Relaxed point defects in Zn2GeO4 (P4122)

Each is one defect in a periodic cell, named by the atoms that it adds and removes. Nearby atoms may have rearranged, and its site needn't be the most stable one. Unless it was free, the lattice is the bulk crystal's, which may come from another functional.

One O vacancy (Ge16O63Zn32, charge +2), loosely relaxed in r2SCAN:
111
Lattice="5.9349 5.9349 -8.2548 5.9349 -5.9349 -8.2548 -5.9349 5.9349 -8.2548" pbc="T T T"
Zn 4.524 5.929 -22.717
O 4.344 3.088 -20.795
Ge 2.98 4.427 -20.63
Zn 5.937 4.521 -20.644
O 4.299 5.77 -20.617
O 7.544 3.091 -20.494
O 6.123 1.62 -18.656
O 2.869 4.312 -18.721
Ge 7.419 2.982 -18.602
O 6.133 4.34 -18.56
Ge 1.47 8.902 -18.546
O 2.876 1.584 -18.419
O 8.783 1.602 -18.416
O 2.864 7.533 -18.418
Zn 4.462 4.467 -17.569
Zn 5.911 1.451 -16.679
O 1.639 2.849 -16.651
O 7.505 2.849 -16.673
O 1.609 8.785 -16.66
O 1.619 0.18 -16.464
O 4.367 0.198 -16.495
O 10.235 0.188 -16.536
Ge 2.96 1.448 -16.541
Ge 8.888 1.482 -16.511
O 1.598 6.135 -16.495
O 4.34 6.104 -16.505
Ge 2.973 7.397 -16.503
O 7.482 0.235 -16.428
O 4.382 2.825 -16.334
Zn 1.399 4.471 -15.534
Zn 1.463 10.356 -15.482
O 3.167 1.599 -14.587
O 9.041 1.614 -14.605
O 3.082 7.533 -14.597
Zn 4.365 -0.102 -14.49
Ge -1.456 2.984 -14.455
Ge 4.238 3.145 -14.492
O 5.743 4.187 -14.479
O -0.199 4.346 -14.459
Ge -1.473 8.905 -14.452
O -0.192 10.269 -14.467
O -0.168 1.619 -14.433
Zn -1.45 5.948 -14.45
Zn 4.526 5.974 -14.424
O -0.191 7.546 -14.421
O 2.975 4.427 -14.303
Zn 1.477 1.504 -13.389
Zn 1.482 7.437 -13.422
Zn 7.93 1.436 -13.088
O 4.311 3.055 -12.606
O 4.334 -2.855 -12.537
O -1.624 3.059 -12.539
Ge 2.965 -1.471 -12.386
Zn 5.922 -1.468 -12.376
O 1.618 -0.174 -12.416
O 4.343 -0.161 -12.429
O 7.527 -0.237 -12.384
Zn -0.01 4.509 -12.373
Ge 2.936 4.505 -12.352
Zn 5.925 4.455 -12.38
O -1.611 5.745 -12.361
O 4.337 5.734 -12.374
O 1.592 5.773 -12.391
O 7.545 -2.875 -12.217
O 1.607 3.1 -12.226
O 7.535 3.071 -12.217
Zn -1.498 7.428 -11.395
Zn -1.453 1.494 -11.314
Zn 4.445 1.486 -11.345
O 2.875 -1.594 -10.485
O -3.08 4.333 -10.473
O 2.865 4.346 -10.469
O 6.128 1.6 -10.356
O 6.128 -4.338 -10.328
Ge 7.414 -2.979 -10.315
O 6.128 -1.623 -10.286
Zn 1.458 0.007 -10.316
Zn 7.361 -0.019 -10.287
O 0.207 1.609 -10.336
Ge 1.48 2.976 -10.307
O 0.194 4.341 -10.287
O 6.118 4.322 -10.298
Zn 1.438 5.941 -10.318
O 2.864 1.616 -10.165
Zn 4.447 -1.484 -9.283
Zn -1.486 4.419 -9.294
Zn 4.45 4.441 -9.277
O 1.612 2.867 -8.406
Zn 5.922 -4.509 -8.259
O 4.329 0.189 -8.283
Zn 0.012 1.445 -8.254
Zn 5.923 1.447 -8.255
Ge 2.97 1.474 -8.253
O 1.604 0.188 -8.225
O 4.32 -3.074 -8.102
O -1.599 2.849 -8.099
O 4.332 2.861 -8.1
Zn 1.512 -1.493 -7.241
Zn 1.488 4.447 -7.212
O 3.079 1.609 -6.345
O -0.172 1.615 -6.159
Ge -1.475 2.954 -6.191
O -0.21 4.356 -6.221
O 3.071 -1.611 -6.035
O -2.884 4.303 -6.042
O 3.074 4.333 -6.029
Zn 1.507 1.48 -5.155
O 1.582 -0.211 -4.166
Ge 2.968 -1.458 -4.131
Zn -1.486 1.489 -3.087
Zn 1.424 -0.01 -2.075

O in place of one Ge atom (Ge15O65Zn32, charge -6), loosely relaxed in r2SCAN:
112
Lattice="5.9349 5.9349 -8.2548 5.9349 -5.9349 -8.2548 -5.9349 5.9349 -8.2548" pbc="T T T"
O 4.317 3.114 -20.81
Zn 5.92 4.551 -20.65
O 4.325 5.796 -20.662
O 7.491 3.123 -20.464
O 2.881 4.374 -18.752
O 2.817 1.633 -18.632
O 6.111 1.645 -18.617
Ge 1.504 2.905 -18.566
Ge 7.369 3.021 -18.568
O 6.089 4.388 -18.57
O 8.772 1.733 -18.434
O 2.894 7.506 -18.44
Zn 4.41 4.368 -17.503
O 1.398 2.944 -16.731
O 7.54 3.009 -16.675
O 1.6 8.719 -16.732
O 7.64 0.383 -16.497
O 10.163 0.385 -16.528
Zn 5.808 1.444 -16.501
Zn 0.128 1.454 -16.519
Ge 8.9 1.659 -16.513
O 1.605 6.108 -16.477
O 4.328 6.105 -16.547
Ge 2.969 7.392 -16.511
O 4.539 2.937 -16.289
Zn 1.524 4.375 -15.517
Zn 4.086 0.045 -14.965
Zn 10.45 0.016 -14.564
O 9.033 1.732 -14.591
O 3.036 7.505 -14.582
Ge 4.43 2.906 -14.454
Ge -1.434 3.021 -14.452
O -0.155 4.389 -14.451
Zn 4.455 5.877 -14.461
Zn -1.437 5.978 -14.456
O -0.176 1.645 -14.404
O 3.116 1.634 -14.39
O 5.732 1.592 -14.353
O 5.755 4.347 -14.392
O -0.193 7.567 -14.429
O -0.181 10.264 -14.403
O 8.988 -1.552 -14.334
O 3.052 4.373 -14.268
Zn 7.411 1.489 -13.497
Zn 1.523 1.531 -13.421
Zn 1.474 7.462 -13.376
O -1.558 3.126 -12.558
O 4.24 -2.911 -12.457
O 4.321 3.145 -12.511
Ge 2.978 -1.438 -12.351
Ge 8.884 -1.439 -12.422
Zn 5.915 -1.334 -12.375
O 1.591 -0.152 -12.385
O 7.569 -0.133 -12.424
Zn 0.013 4.552 -12.37
Zn 5.954 4.601 -12.391
O -1.594 5.784 -12.384
O 1.608 5.796 -12.361
O 7.551 -2.793 -12.253
O 7.623 3.025 -12.315
Ge 2.984 4.494 -12.343
O 4.299 5.801 -12.343
O 4.307 -0.187 -12.244
O 1.615 3.112 -12.209
Zn -1.479 1.529 -11.393
Zn 4.465 1.549 -11.413
Zn -1.524 7.466 -11.346
O -3.065 4.267 -10.563
O 6.049 4.099 -10.53
O 6.133 -4.342 -10.41
O 6.112 -1.586 -10.375
O 2.822 -1.535 -10.444
O 6.155 1.503 -10.389
Ge 7.414 2.921 -10.426
O 0.18 4.33 -10.361
O 2.878 4.383 -10.434
Zn 7.409 -0.054 -10.307
Zn 1.437 0.044 -10.312
O 0.19 1.634 -10.341
Ge 1.482 3.027 -10.312
O 2.864 1.656 -10.16
Zn 1.426 5.951 -10.206
Zn -4.089 5.979 -9.8
Zn 4.487 -1.423 -9.342
Zn -1.571 4.485 -9.193
Zn 4.752 4.645 -9.186
O -5.45 5.51 -8.47
O 1.586 2.918 -8.404
O 4.325 0.253 -8.293
Zn 5.945 1.476 -8.287
Ge 2.965 1.559 -8.26
O -2.964 5.508 -8.261
O 1.607 0.25 -8.219
Zn -0.012 1.474 -8.226
O 4.328 -2.929 -8.09
O 4.348 2.917 -8.107
O -1.598 2.783 -8.038
O -0.476 5.501 -8.019
Zn -4.35 4.481 -7.318
Zn 1.193 4.643 -7.315
Zn 1.448 -1.423 -7.167
O 3.072 1.657 -6.359
Ge 4.452 3.028 -6.197
O 3.113 -1.536 -6.065
O -0.221 1.491 -6.124
Ge -1.474 2.912 -6.091
O -0.102 4.077 -5.973
O -2.865 4.264 -5.946
Zn 1.468 1.551 -5.104
O 1.627 -0.185 -4.272
Ge 2.953 -1.437 -4.156
Zn -1.476 1.489 -3.018

O in place of one Ge atom (Ge15O65Zn32, charge -5, atomic moments summing to 0.9 μB), loosely relaxed in r2SCAN:
112
Lattice="5.9349 5.9349 -8.2548 5.9349 -5.9349 -8.2548 -5.9349 5.9349 -8.2548" pbc="T T T"
Zn 4.518 5.948 -22.783
O 4.319 3.108 -20.81
O 4.333 5.785 -20.659
Zn 5.922 4.528 -20.637
O 7.51 3.11 -20.461
O 2.878 4.377 -18.762
O 2.815 1.629 -18.631
O 6.115 1.64 -18.625
Ge 1.51 2.919 -18.566
Ge 7.381 3.006 -18.567
O 6.101 4.375 -18.557
O 8.778 1.695 -18.424
O 2.894 7.517 -18.439
Zn 4.404 4.396 -17.512
O 1.425 2.975 -16.735
O 7.538 2.955 -16.666
O 1.6 8.737 -16.718
O 7.619 0.314 -16.5
O 10.184 0.313 -16.521
Zn 0.126 1.536 -16.498
Zn 5.808 1.535 -16.524
Ge 8.902 1.593 -16.511
O 1.606 6.121 -16.483
O 4.329 6.121 -16.539
Ge 2.967 7.4 -16.511
O 4.51 2.976 -16.286
Zn 1.531 4.396 -15.509
Zn 4.115 0.048 -14.893
O 9.025 1.695 -14.598
O 3.041 7.517 -14.583
Ge 4.425 2.92 -14.455
Ge -1.446 3.006 -14.455
O -0.166 4.374 -14.464
Zn 4.474 5.893 -14.451
Zn -1.433 5.969 -14.461
O -0.18 1.64 -14.396
O 3.117 1.632 -14.391
O 5.73 1.597 -14.375
O 5.76 4.355 -14.386
O -0.192 7.563 -14.429
O -0.177 10.251 -14.409
O 8.992 -1.561 -14.329
O 3.058 4.378 -14.259
Zn 7.396 1.499 -13.486
Zn 1.522 1.521 -13.413
Zn 1.473 7.45 -13.378
O -1.575 3.11 -12.561
O 4.266 -2.895 -12.469
O 4.336 3.149 -12.502
Ge 8.881 -1.44 -12.425
Zn 5.918 -1.339 -12.39
O 1.59 -0.165 -12.376
O 7.566 -0.13 -12.426
Zn 0.013 4.528 -12.383
Zn 5.952 4.595 -12.377
O -1.589 5.77 -12.391
O 1.602 5.785 -12.363
O 7.534 -2.787 -12.264
Ge 2.98 -1.441 -12.345
O 4.305 -0.185 -12.26
O 7.604 3.039 -12.297
Ge 2.989 4.495 -12.341
O 4.304 5.805 -12.34
O 1.616 3.108 -12.21
Zn -1.472 1.515 -11.389
Zn 4.454 1.541 -11.413
Zn -1.523 7.455 -11.352
O -3.055 4.274 -10.565
O 6.11 4.187 -10.471
O 6.138 -4.338 -10.391
O 2.83 -1.558 -10.439
O 6.11 -1.58 -10.381
O 6.144 1.538 -10.387
Ge 7.418 2.926 -10.408
O 0.177 4.316 -10.356
O 2.878 4.373 -10.437
Zn 1.433 0.034 -10.306
Zn 7.395 -0.042 -10.315
O 0.191 1.628 -10.337
Ge 1.488 3.017 -10.314
O 2.862 1.645 -10.154
Zn 1.417 5.948 -10.239
Zn -4.123 5.98 -9.878
Zn 4.492 -1.442 -9.334
Zn -1.559 4.44 -9.255
Zn 4.751 4.626 -9.183
O 1.582 2.915 -8.401
O -5.327 5.621 -8.385
O 4.327 0.241 -8.296
Ge 2.967 1.548 -8.256
Zn 5.944 1.469 -8.284
O -2.97 5.478 -8.257
O 1.608 0.241 -8.216
Zn -0.009 1.47 -8.228
O 4.332 -2.98 -8.101
O 4.354 2.915 -8.109
O -0.611 5.62 -8.125
O -1.6 2.802 -8.048
Zn -4.378 4.439 -7.256
Zn 1.184 4.627 -7.328
Zn 1.442 -1.442 -7.178
O 3.073 1.645 -6.358
Ge 4.447 3.017 -6.196
O 3.106 -1.558 -6.073
O -0.209 1.537 -6.125
Ge -1.482 2.927 -6.104
O -0.172 4.184 -6.04
O -2.879 4.275 -5.948
Zn 1.481 1.541 -5.099
O 1.629 -0.186 -4.252
Ge 2.956 -1.441 -4.167
Zn -1.462 1.499 -3.026
